Relaxed surfaces of ReSbO6 (R-3)

Miller indices refer to the conventional cell with roughly a = 5.0 Å, c = 13.2 Å. A slab's termination, or an adsorbate's site, needn't be the most stable one. Unless it was free, the lattice is the bulk crystal's, which may come from another functional.

A (01-12) slab with H added as an adsorbate (HO12Re2Sb2, net moment 1 μB), relaxed in r2SCAN with the first 5 atoms held:
17
Lattice="5.0601 0 0 0 5.2743 0 0 0 21.7071" pbc="T T F"
O 0.514 0.438 5.816
O 3.898 1.923 7.175
O 3.628 4.547 7.182
Re 0.006 0.461 7.422
Sb 2.629 3.112 8.081
O 1.359 1.622 8.031
O 1.056 4.247 7.993
O 4.411 0.489 9.36
O 3.267 3.118 9.833
Sb 4.959 0.615 11.134
O 1.199 2.12 11.114
O 1.47 4.771 11.253
Re 2.56 3.23 11.682
O 3.952 4.404 12.01
O 3.7 1.746 12.12
O 1.963 3.205 13.472
H 1.18 3.749 13.638
